Relaxed crystal structures

CeMgRu (C2/m), relaxed in r2SCAN:
{"group": "C2/m", "cell": {"a": 11.301, "b": 4.998, "c": 4.953, "beta": 105.46}, "sites": [["Ce", "4i", 0.1332, 0, 0.3432], ["Mg", "4i", 0.4131, 0, 0.1943], ["Ru", "4i", 0.1923, 0, 0.8057]]}

Ru2SiB2 (I4/mmm), relaxed in r2SCAN:
{"group": "I4/mmm", "cell": {"a": 2.893, "c": 12.341}, "sites": [["Ru", "4e", 0, 0, 0.383], ["Si", "2a", 0, 0, 0], ["B", "4d", 0, 0.5, 0.25]]}

Y2Ru5Ga9 (I4/mmm), relaxed in r2SCAN:
{"group": "I4/mmm", "cell": {"a": 6.128, "c": 13.409}, "sites": [["Y", "4c", 0, 0.5, 0], ["Ru", "2a", 0, 0, 0], ["Ru", "4d", 0, 0.5, 0.25], ["Ru", "4e", 0, 0, 0.3203], ["Ga", "2b", 0, 0, 0.5], ["Ga", "16m", 0.209, 0.209, 0.1493]]}

Ru5In2Ga9 (I4/mmm), relaxed in r2SCAN:
{"group": "I4/mmm", "cell": {"a": 5.982, "c": 14.128}, "sites": [["In", "4c", 0, 0.5, 0], ["Ru", "2a", 0, 0, 0], ["Ru", "4d", 0, 0.5, 0.25], ["Ru", "4e", 0, 0, 0.317], ["Ga", "2b", 0, 0, 0.5], ["Ga", "16m", 0.2121, 0.2121, 0.1502]]}

PaSc3Ru3 (I4mm), relaxed in r2SCAN:
{"group": "I4mm", "cell": {"a": 3.27, "c": 24.772}, "sites": [["Pa", "2a", 0, 0, 0.5731], ["Sc", "2a", 0, 0, 0.7081], ["Sc", "2a", 0, 0, 0.4359], ["Sc", "2a", 0, 0, 0.3137], ["Ru", "2a", 0, 0, 0.0044], ["Ru", "2a", 0, 0, 0.1479], ["Ru", "2a", 0, 0, 0.8713]]}

Ru2SiB2 (Cmmm), relaxed in r2SCAN:
{"group": "Cmmm", "cell": {"a": 2.927, "b": 12.632, "c": 2.77}, "sites": [["Ru", "4j", 0, 0.3657, 0.5], ["Si", "2a", 0, 0, 0], ["B", "4i", 0, 0.2136, 0]]}
